Relaxed surfaces of CoNi7Si8 (P-1)

Miller indices refer to the conventional cell with roughly a = 7.8 Å, b = 7.8 Å, c = 8.3 Å, alpha = 115.6°, beta = 115.6°, gamma = 94.8°. A slab's termination, or an adsorbate's site, needn't be the most stable one. Unless it was free, the lattice is the bulk crystal's, which may come from another functional.

A (-111) slab with Cl added as an adsorbate (ClCo4Ni28Si32), relaxed in RPBE with the first 32 atoms held:
65
Lattice="8.7748 0 0 0.009 10.4429 0 0 0 22.3083" pbc="T T F"
Si 3.109 9.564 5.932
Si 3.099 4.3 6.044
Ni 1.045 0.121 6.141
Ni 1.057 5.356 6.163
Si 8.209 1.798 6.464
Ni 1.598 2.677 6.477
Si 8.294 7.085 6.466
Ni 1.668 7.918 6.454
Si 6.527 3.518 6.828
Si 6.581 8.744 6.832
Ni 4.373 7.887 6.912
Ni 4.355 2.583 6.956
Ni 4.819 10.361 7.311
Co 4.788 5.08 7.389
Si 2.73 1.028 7.491
Si 2.798 6.282 7.471
Ni 7.535 5.289 7.923
Co 7.526 0.051 7.969
Si 0.8 4.184 8.026
Si 0.769 9.385 7.989
Si 5.841 1.583 8.475
Si 5.781 6.808 8.454
Ni 7.907 2.633 8.658
Ni 7.861 7.86 8.685
Si 4.021 3.571 8.997
Si 4.003 8.812 8.987
Ni 1.864 7.806 9.244
Ni 1.868 2.569 9.268
Ni 2.396 5.207 9.564
Ni 2.388 10.419 9.59
Si 0.226 0.858 9.677
Si 0.233 6.114 9.693
Si 7.203 4.339 10.115
Si 7.202 9.599 10.126
Ni 5.033 0.034 10.269
Ni 5.038 5.248 10.257
Ni 5.57 7.885 10.544
Ni 5.578 2.648 10.558
Si 3.433 1.655 10.823
Si 3.419 6.887 10.81
Ni 8.366 2.597 11.115
Ni 8.312 7.825 11.143
Si 1.606 8.87 11.335
Si 1.669 3.638 11.364
Si 6.688 1.077 11.813
Si 6.648 6.27 11.778
Co 8.7 10.407 11.823
Ni 8.682 5.156 11.882
Si 4.647 4.143 12.348
Co 2.663 5.373 12.408
Si 4.709 9.455 12.38
Ni 2.631 0.097 12.479
Ni 3.07 2.551 12.91
Ni 3.092 7.868 12.855
Si 0.871 1.697 12.98
Si 0.915 6.928 12.973
Si 7.896 3.332 13.334
Ni 5.855 7.777 13.326
Si 8.016 8.666 13.332
Ni 5.753 2.487 13.361
Ni 6.393 5.086 13.636
Si 4.355 6.148 13.744
Ni 6.407 10.354 13.658
Si 4.276 0.881 14.039
Cl 3.782 0.409 16.034

A (-111) slab with Cl added as an adsorbate (ClCo4Ni28Si32), relaxed in RPBE with the first 32 atoms held:
65
Lattice="8.7748 0 0 0.009 10.4429 0 0 0 22.3083" pbc="T T F"
Si 3.109 9.564 5.932
Si 3.099 4.3 6.044
Ni 1.045 0.121 6.141
Ni 1.057 5.356 6.163
Si 8.209 1.798 6.464
Ni 1.598 2.677 6.477
Si 8.294 7.085 6.466
Ni 1.668 7.918 6.454
Si 6.527 3.518 6.828
Si 6.581 8.744 6.832
Ni 4.373 7.887 6.912
Ni 4.355 2.583 6.956
Ni 4.819 10.361 7.311
Co 4.788 5.08 7.389
Si 2.73 1.028 7.491
Si 2.798 6.282 7.471
Ni 7.535 5.289 7.923
Co 7.526 0.051 7.969
Si 0.8 4.184 8.026
Si 0.769 9.385 7.989
Si 5.841 1.583 8.475
Si 5.781 6.808 8.454
Ni 7.907 2.633 8.658
Ni 7.861 7.86 8.685
Si 4.021 3.571 8.997
Si 4.003 8.812 8.987
Ni 1.864 7.806 9.244
Ni 1.868 2.569 9.268
Ni 2.396 5.207 9.564
Ni 2.388 10.419 9.59
Si 0.226 0.858 9.677
Si 0.233 6.114 9.693
Si 7.2 4.34 10.105
Si 7.221 9.593 10.138
Ni 5.063 0.039 10.196
Ni 5.038 5.236 10.247
Ni 5.581 7.889 10.547
Ni 5.582 2.641 10.558
Si 3.445 1.637 10.83
Si 3.442 6.885 10.764
Ni 8.328 2.586 11.128
Ni 8.317 7.814 11.246
Si 1.636 3.632 11.33
Si 1.603 8.895 11.333
Si 6.602 6.26 11.815
Co 8.675 10.426 11.839
Si 6.64 1.075 11.858
Ni 8.639 5.135 11.875
Si 4.67 4.149 12.328
Si 4.677 9.515 12.311
Co 2.7 5.336 12.352
Ni 2.574 0.124 12.502
Si 1.049 6.825 12.802
Ni 3.143 7.861 12.79
Ni 3.037 2.601 12.888
Si 0.837 1.737 12.988
Si 7.749 8.842 13.236
Si 7.866 3.349 13.35
Ni 5.735 7.802 13.311
Ni 5.718 2.521 13.405
Ni 6.358 5.088 13.674
Ni 6.237 -0.001 13.77
Si 4.315 6.119 13.778
Si 4.191 0.942 13.97
Cl 0.46 7.689 14.825

A (-111) slab with H added as an adsorbate (Co4HNi28Si32), relaxed in RPBE with the first 32 atoms held:
65
Lattice="8.7748 0 0 0.009 10.4429 0 0 0 22.3083" pbc="T T F"
Si 3.109 9.564 5.932
Si 3.099 4.3 6.044
Ni 1.045 0.121 6.141
Ni 1.057 5.356 6.163
Si 8.209 1.798 6.464
Ni 1.598 2.677 6.477
Si 8.294 7.085 6.466
Ni 1.668 7.918 6.454
Si 6.527 3.518 6.828
Si 6.581 8.744 6.832
Ni 4.373 7.887 6.912
Ni 4.355 2.583 6.956
Ni 4.819 10.361 7.311
Co 4.788 5.08 7.389
Si 2.73 1.028 7.491
Si 2.798 6.282 7.471
Ni 7.535 5.289 7.923
Co 7.526 0.051 7.969
Si 0.8 4.184 8.026
Si 0.769 9.385 7.989
Si 5.841 1.583 8.475
Si 5.781 6.808 8.454
Ni 7.907 2.633 8.658
Ni 7.861 7.86 8.685
Si 4.021 3.571 8.997
Si 4.003 8.812 8.987
Ni 1.864 7.806 9.244
Ni 1.868 2.569 9.268
Ni 2.396 5.207 9.564
Ni 2.388 10.419 9.59
Si 0.226 0.858 9.677
Si 0.233 6.114 9.693
Si 7.214 4.324 10.104
Si 7.213 9.594 10.138
Ni 5.051 5.249 10.197
Ni 5.047 0.026 10.252
Ni 5.573 2.645 10.568
Ni 5.563 7.889 10.56
Si 3.435 1.646 10.812
Si 3.413 6.868 10.813
Ni 8.346 2.595 11.14
Ni 8.301 7.816 11.178
Si 1.651 3.645 11.347
Si 1.614 8.881 11.328
Si 6.618 6.231 11.725
Si 6.666 1.069 11.827
Co 8.699 10.419 11.841
Ni 8.683 5.18 11.878
Si 4.647 4.212 12.304
Co 2.624 5.371 12.428
Si 4.76 9.405 12.378
Ni 2.662 0.098 12.487
Ni 3.091 2.589 12.879
Ni 3.115 7.872 12.853
Si 0.883 1.724 12.974
Si 0.938 6.95 12.972
Ni 5.808 2.61 13.339
Si 7.957 3.413 13.373
Ni 5.911 7.704 13.416
Si 8.062 8.694 13.356
Ni 6.414 5.18 13.69
Ni 6.443 10.341 13.688
Si 4.388 0.934 13.842
Si 4.291 6.123 13.78
H 6.89 6.695 14.261
